Relaxed structures from a DFT study of the Σ99 (557)[1-10] symmetric tilt grain boundary in fcc Cu

They can include metastable forms and reference structures, such as a clean host or a free molecule. Learned potentials proposed many of the starting structures, and made any amorphous part.

One form of the boundary (Cu70), relaxed in r2SCAN:
70
Lattice="2.5284 0 0 1.2642 12.5785 0 0 0 25.2093" pbc="T T T"
Cu 1.264 9.051 0.078
Cu 2.528 6.957 0.646
Cu 1.264 4.697 1.321
Cu 2.528 2.469 1.637
Cu 1.264 0.302 1.75
Cu 1.264 10.742 1.814
Cu 1.264 8.338 2.504
Cu 2.528 6.22 2.893
Cu 2.528 3.921 3.618
Cu 1.264 1.8 3.774
Cu 2.528 10.09 3.845
Cu 1.264 12.244 3.85
Cu 2.528 7.792 4.792
Cu 1.264 5.662 4.93
Cu 1.264 3.319 5.838
Cu 2.528 1.232 5.9
Cu 1.264 9.591 5.915
Cu 2.528 11.702 5.944
Cu 2.528 5.13 6.933
Cu 1.264 7.243 7.045
Cu 2.528 9.177 7.941
Cu 1.264 0.82 8.009
Cu 1.264 11.274 8.048
Cu 2.528 2.973 8.195
Cu 1.264 5.113 8.978
Cu 2.528 7.23 9.402
Cu 1.264 9.37 10.021
Cu 2.528 1.078 10.141
Cu 2.528 11.515 10.161
Cu 1.264 3.205 10.489
Cu 2.528 5.388 11.091
Cu 1.264 7.518 11.669
Cu 2.528 9.665 12.133
Cu 1.264 1.384 12.293
Cu 1.264 11.819 12.261
Cu 2.528 3.528 12.682
Cu 1.264 5.621 13.251
Cu 2.528 7.882 13.926
Cu 1.264 10.11 14.242
Cu 2.528 1.836 14.419
Cu 2.528 12.277 14.355
Cu 2.528 4.241 15.109
Cu 1.264 6.358 15.498
Cu 1.264 8.657 16.223
Cu 1.264 2.488 16.45
Cu 2.528 10.778 16.379
Cu 2.528 0.335 16.455
Cu 1.264 4.787 17.397
Cu 2.528 6.916 17.534
Cu 2.528 9.26 18.442
Cu 1.264 0.877 18.549
Cu 2.528 2.988 18.52
Cu 1.264 11.346 18.505
Cu 1.264 7.448 19.537
Cu 2.528 5.335 19.65
Cu 1.264 3.401 20.546
Cu 2.528 11.759 20.614
Cu 2.528 1.305 20.653
Cu 1.264 9.605 20.799
Cu 2.528 7.466 21.583
Cu 1.264 5.348 22.006
Cu 2.528 3.209 22.626
Cu 1.264 11.5 22.745
Cu 1.264 1.064 22.765
Cu 2.528 9.373 23.093
Cu 1.264 7.191 23.695
Cu 2.528 5.06 24.273
Cu 1.264 2.914 24.737
Cu 2.528 0.759 24.865
Cu 2.528 11.194 24.898

One form of the boundary (Cu70), relaxed in r2SCAN:
70
Lattice="2.5284 0 0 1.2642 12.5785 0 0 0 25.2093" pbc="T T T"
Cu 2.528 2.974 0.731
Cu 1.264 0.82 0.917
Cu 1.264 11.274 0.878
Cu 2.528 9.178 0.985
Cu 1.264 7.244 1.881
Cu 2.528 5.131 1.993
Cu 2.528 1.232 3.026
Cu 1.264 9.591 3.011
Cu 2.528 11.702 2.982
Cu 1.264 3.319 3.088
Cu 1.264 5.662 3.996
Cu 2.528 7.792 4.134
Cu 2.528 10.09 5.081
Cu 1.264 12.244 5.076
Cu 1.264 1.8 5.152
Cu 2.528 3.921 5.308
Cu 2.528 6.22 6.033
Cu 1.264 8.338 6.422
Cu 1.264 10.742 7.112
Cu 1.264 0.302 7.176
Cu 2.528 2.469 7.289
Cu 1.264 4.697 7.605
Cu 2.528 6.957 8.28
Cu 1.264 9.051 8.848
Cu 2.528 11.194 9.238
Cu 2.528 0.759 9.27
Cu 1.264 2.914 9.398
Cu 2.528 5.06 9.862
Cu 1.264 7.191 10.44
Cu 2.528 9.373 11.042
Cu 1.264 1.064 11.37
Cu 1.264 11.5 11.39
Cu 2.528 3.208 11.509
Cu 1.264 5.348 12.129
Cu 2.528 7.465 12.552
Cu 1.264 9.604 13.336
Cu 2.528 1.304 13.482
Cu 2.528 11.758 13.522
Cu 1.264 3.4 13.589
Cu 2.528 5.335 14.485
Cu 1.264 7.448 14.598
Cu 1.264 0.876 15.586
Cu 2.528 2.988 15.615
Cu 1.264 11.346 15.631
Cu 2.528 9.26 15.693
Cu 2.528 6.916 16.601
Cu 1.264 4.787 16.738
Cu 2.528 0.335 17.681
Cu 1.264 2.488 17.686
Cu 2.528 10.778 17.757
Cu 1.264 8.657 17.912
Cu 1.264 6.358 18.638
Cu 2.528 4.241 19.026
Cu 2.528 1.837 19.717
Cu 2.528 12.277 19.781
Cu 1.264 10.11 19.894
Cu 2.528 7.882 20.209
Cu 1.264 5.622 20.885
Cu 2.528 3.528 21.453
Cu 1.264 1.384 21.842
Cu 1.264 11.82 21.875
Cu 2.528 9.665 22.003
Cu 1.264 7.519 22.467
Cu 2.528 5.388 23.045
Cu 1.264 3.206 23.647
Cu 2.528 1.078 23.995
Cu 2.528 11.515 23.975
Cu 1.264 9.37 24.114
Cu 2.528 7.231 24.734
Cu 1.264 5.113 25.157

One form of the boundary (Cu64), relaxed in r2SCAN:
64
Lattice="2.5284 0 0 1.2642 12.5785 0 0 0 23.1677" pbc="T T T"
Cu 2.528 7.156 0.455
Cu 1.264 9.284 0.518
Cu 2.528 11.44 0.533
Cu 1.264 5.178 1.379
Cu 2.528 3.067 1.616
Cu 1.264 0.983 1.849
Cu 1.264 7.51 2.469
Cu 2.528 9.671 2.616
Cu 1.264 11.748 2.922
Cu 1.264 3.609 3.695
Cu 2.528 5.721 3.675
Cu 2.528 1.467 3.878
Cu 2.528 8.023 4.491
Cu 1.264 10.134 4.809
Cu 2.528 12.296 5.204
Cu 1.264 2.214 5.833
Cu 2.528 4.382 5.778
Cu 1.264 6.587 6.084
Cu 2.528 8.876 6.718
Cu 1.264 11.036 7.091
Cu 1.264 0.554 7.617
Cu 2.528 2.705 7.908
Cu 1.264 4.849 7.882
Cu 2.528 7.011 8.322
Cu 1.264 9.158 8.873
Cu 2.528 11.294 9.261
Cu 2.528 0.897 9.816
Cu 1.264 3.031 10.011
Cu 2.528 5.174 9.975
Cu 1.264 7.331 10.57
Cu 2.528 9.424 11.056
Cu 1.264 11.576 11.367
Cu 1.264 5.422 12.038
Cu 1.264 1.139 12.117
Cu 2.528 3.294 12.102
Cu 2.528 7.4 12.963
Cu 1.264 9.512 13.199
Cu 2.528 11.596 13.432
Cu 2.528 5.068 14.053
Cu 1.264 2.907 14.2
Cu 2.528 0.83 14.506
Cu 1.264 6.857 15.259
Cu 2.528 8.969 15.278
Cu 1.264 11.111 15.462
Cu 1.264 4.555 16.075
Cu 2.528 2.444 16.393
Cu 1.264 0.282 16.788
Cu 1.264 8.197 17.362
Cu 2.528 10.364 17.417
Cu 2.528 5.991 17.667
Cu 1.264 3.703 18.302
Cu 2.528 1.542 18.675
Cu 2.528 12.025 19.201
Cu 2.528 7.73 19.466
Cu 1.264 9.874 19.492
Cu 1.264 5.567 19.906
Cu 2.528 3.421 20.457
Cu 1.264 1.284 20.845
Cu 1.264 11.681 21.4
Cu 1.264 7.404 21.559
Cu 2.528 9.547 21.595
Cu 2.528 5.248 22.154
Cu 1.264 3.155 22.64
Cu 2.528 1.003 22.951

One form of the boundary (Cu68), relaxed in r2SCAN:
68
Lattice="2.5284 0 0 1.2642 12.5785 0 0 0 24.6316" pbc="T T T"
Cu 1.896 9.664 0.12
Cu 3.16 7.568 0.629
Cu 1.896 5.327 1.288
Cu 0.632 3.127 1.635
Cu 1.896 0.949 1.789
Cu 1.896 11.363 1.85
Cu 1.896 8.917 2.531
Cu 3.16 6.809 2.898
Cu 0.632 4.509 3.695
Cu 0.632 0.288 3.85
Cu 1.896 2.427 3.822
Cu 3.16 10.678 3.81
Cu 1.896 6.24 4.928
Cu 3.16 8.358 4.891
Cu 1.896 10.252 5.821
Cu 0.632 1.908 5.941
Cu 3.16 12.348 5.894
Cu 1.896 4.07 6.151
Cu 0.632 6.194 6.985
Cu 1.896 8.314 7.296
Cu 3.16 10.477 7.872
Cu 0.632 0.062 7.969
Cu 1.896 2.222 8.093
Cu 0.632 4.339 8.511
Cu 1.896 6.524 9.118
Cu 3.16 8.65 9.552
Cu 1.896 10.81 9.946
Cu 1.896 0.394 10.04
Cu 0.632 2.552 10.273
Cu 1.896 4.707 10.734
Cu 3.16 6.866 11.335
Cu 1.896 9.003 11.765
Cu 3.16 11.167 12.029
Cu 0.632 0.75 12.114
Cu 1.896 2.914 12.436
Cu 0.632 5.01 12.944
Cu 1.896 7.251 13.604
Cu 3.16 9.451 13.951
Cu 1.896 11.629 14.105
Cu 1.896 1.216 14.165
Cu 1.896 3.661 14.846
Cu 0.632 5.769 15.214
Cu 3.16 8.069 16.011
Cu 0.632 1.9 16.126
Cu 1.896 10.152 16.138
Cu 3.16 12.29 16.165
Cu 0.632 4.221 17.207
Cu 1.896 6.338 17.244
Cu 1.896 2.327 18.137
Cu 0.632 0.231 18.21
Cu 3.16 10.67 18.257
Cu 1.896 8.509 18.467
Cu 3.16 6.384 19.301
Cu 1.896 4.265 19.611
Cu 0.632 2.102 20.188
Cu 3.16 12.516 20.285
Cu 1.896 10.357 20.409
Cu 3.16 8.24 20.827
Cu 1.896 6.054 21.434
Cu 0.632 3.929 21.868
Cu 1.896 1.769 22.262
Cu 1.896 12.184 22.355
Cu 3.16 10.026 22.589
Cu 1.896 7.871 23.05
Cu 0.632 5.712 23.65
Cu 1.896 3.575 24.081
Cu 0.632 1.412 24.344
Cu 3.16 11.828 24.43

The cleaved cell (Cu70), relaxed in r2SCAN:
70
Lattice="2.5284 0 0 1.2642 12.5785 0 0 0 38.2093" pbc="T T F"
Cu 2.523 8.086 6.804
Cu 1.258 10.191 7.084
Cu 2.523 12.313 7.409
Cu 2.523 1.877 7.719
Cu 1.259 4.027 8.064
Cu 2.523 6.18 8.395
Cu 1.259 8.341 8.874
Cu 2.523 10.519 9.226
Cu 2.523 0.098 9.531
Cu 1.259 2.264 9.844
Cu 2.523 4.44 10.197
Cu 1.259 6.594 10.615
Cu 2.524 8.752 11.026
Cu 1.259 10.908 11.37
Cu 1.259 0.487 11.656
Cu 2.523 2.655 11.974
Cu 1.26 4.82 12.35
Cu 2.525 6.984 12.801
Cu 1.26 9.126 13.2
Cu 2.524 11.276 13.512
Cu 2.524 0.857 13.775
Cu 1.258 3.027 14.105
Cu 2.524 5.195 14.504
Cu 1.262 7.352 15.015
Cu 2.526 9.494 15.381
Cu 1.262 11.662 15.642
Cu 1.26 1.249 15.887
Cu 2.521 3.407 16.236
Cu 1.258 5.506 16.665
Cu 2.531 7.743 17.271
Cu 1.265 9.968 17.532
Cu 2.529 12.149 17.764
Cu 2.528 1.728 17.981
Cu 2.537 4.114 18.619
Cu 1.275 6.227 18.908
Cu 1.271 8.524 19.528
Cu 2.534 10.648 19.707
Cu 2.533 0.209 19.903
Cu 1.268 2.381 20.03
Cu 1.273 4.674 20.852
Cu 2.537 6.808 20.946
Cu 2.536 9.125 21.687
Cu 1.272 11.249 21.85
Cu 1.272 0.803 22.008
Cu 2.535 2.936 22.148
Cu 2.537 5.26 23.015
Cu 1.273 7.372 22.994
Cu 1.273 9.7 23.829
Cu 2.538 11.815 23.982
Cu 2.538 1.357 24.125
Cu 1.273 3.493 24.25
Cu 2.536 7.907 25.019
Cu 1.273 5.823 25.199
Cu 2.538 10.229 25.987
Cu 1.275 12.318 26.108
Cu 1.275 1.863 26.234
Cu 2.538 4 26.328
Cu 1.27 8.378 27.025
Cu 2.536 6.317 27.451
Cu 1.278 0.152 28.206
Cu 2.541 2.292 28.341
Cu 1.276 10.545 28.258
Cu 1.275 4.402 28.38
Cu 2.53 8.367 29.096
Cu 1.261 6.252 29.916
Cu 1.284 12.216 30.259
Cu 1.278 1.802 30.401
Cu 2.538 4.006 30.433
Cu 1.252 9.836 30.679
Cu 2.518 7.807 31.405

The cleaved cell (Cu70), relaxed in r2SCAN:
70
Lattice="2.5284 0 0 1.2642 12.5785 0 0 0 38.2093" pbc="T T F"
Cu 2.567 9.893 6.542
Cu 1.302 5.78 7.382
Cu 2.567 12.031 7.753
Cu 2.567 7.853 7.909
Cu 2.567 1.556 8.258
Cu 1.302 9.972 8.606
Cu 1.302 3.69 8.746
Cu 2.567 5.83 9.458
Cu 1.302 12.153 9.901
Cu 1.302 7.982 10.131
Cu 1.302 1.727 10.392
Cu 2.567 10.105 10.778
Cu 2.567 3.851 10.96
Cu 1.302 5.988 11.618
Cu 2.567 12.291 12.06
Cu 2.567 8.118 12.337
Cu 2.567 1.847 12.536
Cu 1.302 10.232 12.96
Cu 1.302 3.983 13.122
Cu 2.567 6.116 13.784
Cu 1.302 12.409 14.23
Cu 1.302 8.237 14.563
Cu 1.302 1.97 14.669
Cu 2.567 10.362 15.145
Cu 2.567 4.1 15.279
Cu 1.302 6.168 15.94
Cu 1.302 0.018 16.406
Cu 2.567 2.179 16.774
Cu 2.567 8.393 16.833
Cu 1.302 10.594 17.307
Cu 2.567 4.566 17.715
Cu 1.302 6.679 18.225
Cu 2.567 0.444 18.579
Cu 1.302 2.634 18.815
Cu 1.302 8.937 19.202
Cu 2.567 11.062 19.41
Cu 1.302 4.899 20.012
Cu 2.567 7.039 20.268
Cu 1.302 0.809 20.795
Cu 2.567 2.938 20.87
Cu 1.302 11.353 21.474
Cu 2.567 9.214 21.551
Cu 2.567 4.984 22.329
Cu 1.302 7.13 22.301
Cu 1.302 2.833 22.921
Cu 2.567 0.687 23.078
Cu 2.567 11.098 23.56
Cu 1.302 8.977 23.871
Cu 2.567 6.789 24.356
Cu 1.302 4.653 24.583
Cu 2.567 2.475 25.004
Cu 1.302 0.327 25.287
Cu 1.302 10.744 25.701
Cu 2.567 8.593 26.068
Cu 1.302 6.425 26.465
Cu 2.567 4.272 26.758
Cu 1.302 2.102 27.124
Cu 1.302 12.523 27.459
Cu 2.567 10.356 27.86
Cu 1.302 8.21 28.236
Cu 2.567 6.034 28.59
Cu 1.302 3.875 28.909
Cu 2.567 1.712 29.261
Cu 2.567 12.109 29.603
Cu 1.302 9.947 30.07
Cu 2.567 7.794 30.372
Cu 1.302 5.65 30.719
Cu 2.567 3.511 31.043
Cu 1.302 1.389 31.4
Cu 1.302 11.86 31.667

The cleaved cell (Cu70), relaxed in r2SCAN under constraints:
70
Lattice="2.5284 0 0 1.2642 12.5785 0 0 0 38.2093" pbc="T T F"
Cu 2.529 8.315 6.768
Cu 1.264 10.411 7.046
Cu 2.529 12.528 7.295
Cu 2.529 2.097 7.576
Cu 1.264 4.257 7.949
Cu 2.529 6.409 8.332
Cu 1.264 8.565 8.847
Cu 2.529 10.734 9.19
Cu 2.529 0.306 9.401
Cu 1.264 2.476 9.692
Cu 2.529 4.658 10.088
Cu 1.264 6.812 10.565
Cu 2.529 8.966 11.02
Cu 1.264 11.11 11.338
Cu 1.264 0.682 11.498
Cu 2.529 2.852 11.812
Cu 1.264 5.023 12.248
Cu 2.529 7.186 12.767
Cu 1.264 9.316 13.233
Cu 2.529 11.45 13.484
Cu 2.529 1.021 13.582
Cu 1.264 3.202 13.923
Cu 2.529 5.376 14.414
Cu 1.264 7.518 15.016
Cu 2.529 9.665 15.48
Cu 1.264 1.384 15.64
Cu 1.264 11.819 15.608
Cu 2.529 3.528 16.03
Cu 1.264 5.621 16.598
Cu 2.529 7.882 17.273
Cu 1.264 10.11 17.589
Cu 2.529 12.277 17.702
Cu 2.529 1.836 17.766
Cu 2.529 4.241 18.456
Cu 1.264 6.358 18.845
Cu 1.264 8.657 19.57
Cu 2.529 10.778 19.726
Cu 2.529 0.335 19.802
Cu 1.264 2.488 19.797
Cu 1.264 4.787 20.744
Cu 2.529 6.916 20.881
Cu 2.529 9.26 21.789
Cu 1.264 0.877 21.896
Cu 2.529 2.988 21.867
Cu 1.264 11.346 21.852
Cu 1.264 7.448 22.884
Cu 2.529 5.335 22.997
Cu 1.264 3.401 23.893
Cu 2.529 1.305 24
Cu 2.529 11.759 23.961
Cu 1.264 9.605 24.146
Cu 2.529 7.466 24.93
Cu 1.264 5.348 25.353
Cu 2.529 3.209 25.973
Cu 1.264 1.064 26.113
Cu 1.264 11.5 26.092
Cu 2.529 9.373 26.44
Cu 1.264 7.191 27.042
Cu 2.529 5.058 27.591
Cu 1.264 2.909 28.069
Cu 2.529 0.746 28.206
Cu 2.529 11.175 28.27
Cu 1.264 9.044 28.627
Cu 2.529 6.913 29.198
Cu 1.264 4.682 29.843
Cu 2.529 2.466 30.154
Cu 1.264 0.279 30.285
Cu 1.264 10.704 30.416
Cu 1.264 8.257 30.947
Cu 2.529 6.148 31.441

The cleaved cell (Cu70), relaxed in r2SCAN under constraints:
70
Lattice="2.5284 0 0 1.2642 12.5785 0 0 0 38.2093" pbc="T T F"
Cu 2.527 4.846 6.949
Cu 1.263 6.937 7.392
Cu 2.527 9.023 7.867
Cu 1.263 11.128 8.14
Cu 1.263 0.684 8.214
Cu 2.527 2.853 8.458
Cu 1.263 5.026 9.017
Cu 2.527 7.207 9.563
Cu 1.263 9.343 10.035
Cu 2.527 1.053 10.295
Cu 2.527 11.481 10.252
Cu 1.263 3.202 10.644
Cu 2.527 5.372 11.169
Cu 1.263 7.518 11.765
Cu 2.527 9.665 12.229
Cu 1.263 1.384 12.39
Cu 1.263 11.819 12.357
Cu 2.527 3.528 12.779
Cu 1.263 5.621 13.347
Cu 2.527 7.882 14.022
Cu 1.263 10.11 14.338
Cu 2.527 1.836 14.515
Cu 2.527 12.277 14.451
Cu 2.527 4.241 15.205
Cu 1.263 6.358 15.594
Cu 1.263 8.657 16.319
Cu 1.263 2.488 16.546
Cu 2.527 10.778 16.475
Cu 2.527 0.335 16.551
Cu 1.263 4.787 17.493
Cu 2.527 6.916 17.63
Cu 2.527 9.26 18.539
Cu 1.263 0.877 18.645
Cu 2.527 2.988 18.616
Cu 1.263 11.346 18.601
Cu 1.263 7.448 19.634
Cu 2.527 5.335 19.746
Cu 1.263 3.401 20.642
Cu 2.527 1.305 20.749
Cu 2.527 11.759 20.71
Cu 1.263 9.605 20.895
Cu 2.527 7.466 21.679
Cu 1.263 5.348 22.102
Cu 2.527 3.209 22.722
Cu 1.263 11.5 22.842
Cu 1.263 1.064 22.862
Cu 2.527 9.373 23.19
Cu 1.263 7.191 23.791
Cu 2.527 5.065 24.365
Cu 1.263 2.92 24.819
Cu 2.527 0.759 24.944
Cu 2.527 11.188 25.003
Cu 1.263 9.046 25.375
Cu 2.527 6.949 25.966
Cu 1.263 4.716 26.617
Cu 2.527 2.479 26.906
Cu 1.263 0.288 27.021
Cu 1.263 10.719 27.136
Cu 1.263 8.333 27.788
Cu 2.527 6.233 28.236
Cu 2.527 3.946 28.871
Cu 1.263 1.787 28.99
Cu 1.263 12.22 29.117
Cu 2.527 10.046 29.185
Cu 2.527 7.771 30.111
Cu 1.263 5.638 30.306
Cu 1.263 3.298 30.942
Cu 2.527 1.191 31.099
Cu 2.527 11.652 31.207
Cu 1.263 9.547 31.261
